Crystal record: Sc8FeRuCo2 (P21212)

Sc8FeRuCo2 was modelled from Sc4RuCo (I422; itself a constructed crystal) by making a 2 + 2 superlattice of Ru and Fe (100) planes.

The geometry is from r2SCAN (our DFT code, 500 eV cutoff) under symmetry constraints. Values from the hybrid HSE06 (our DFT code), PBEsol (our DFT code) and the machine-learned potential PET-OMat-S follow a separate relaxation.

Computing times, on virtual CPUs of a shared AMD EPYC server
Method | k-points | One run
r2SCAN (our DFT code) | 5×5×3 | 4.3 min on 4 CPUs
r2SCAN (VASP) | 5×5×3 | not given
PBEsol (our DFT code) | 5×5×3 | 2.4 min on 2 CPUs
OFR2 (VASP) | 5×5×3 | not given
HSE06 (our DFT code) | 5×5×3 | 2.5 min on 16 CPUs
PET-OMat-S | n/a | under 1 s on 1 CPU
One run is the wall time to compute the 24-atom cell from scratch, at fixed geometry with those k-points, plus any analysis of its bands, orbitals and charges, which differs between methods.

The properties listed below are for a state with no moment on Co or Fe. HSE06 tends to make a metal's bands too wide and its moments too large, so a GGA is often nearer to measurement. The density of states is a broadened average over interpolated bands, and can be 20% or more from the value at the Fermi level itself.

Property | Method and value
Formation energy (eV/atom) | r2SCAN gives −0.168, HSE06 gives −0.079, PBEsol gives −0.257, PET-OMat-S gives −0.254
Volume per atom (Å³) | r2SCAN gives 18.81, HSE06 gives 18.85, PBEsol gives 18.20, PET-OMat-S gives 19.03
Bulk modulus (GPa) | PET-OMat-S gives 84
Density of states within 0.4 eV of E_F (states/eV per atom) | r2SCAN gives 0.97, HSE06 gives 0.68, PBEsol gives 1.07

It has no band gap in r2SCAN. It has none in HSE06 either. The hybrid HISS in our DFT code has no result, as its relaxation didn't settle in 14 steps.

At 0 K, PET-OMat-S finds no imaginary vibration at the zone centre.

The crystal is orthorhombic, P21212 (No. 18), with a = 5.731 Å, b = 6.279 Å, c = 12.545 Å. Its sites are Sc 4c (0.251, 0.181, 0.4649), 4c (0.251, 0.678, 0.0357), 4c (0.246, 0.324, 0.2172), 4c (0.754, 0.182, 0.2881); Co 2a (0, 0, 0.6250), 2a (0, 0, 0.1247); Fe 2b (0, 1/2, 0.3762); Ru 2b (1/2, 0, 0.1270).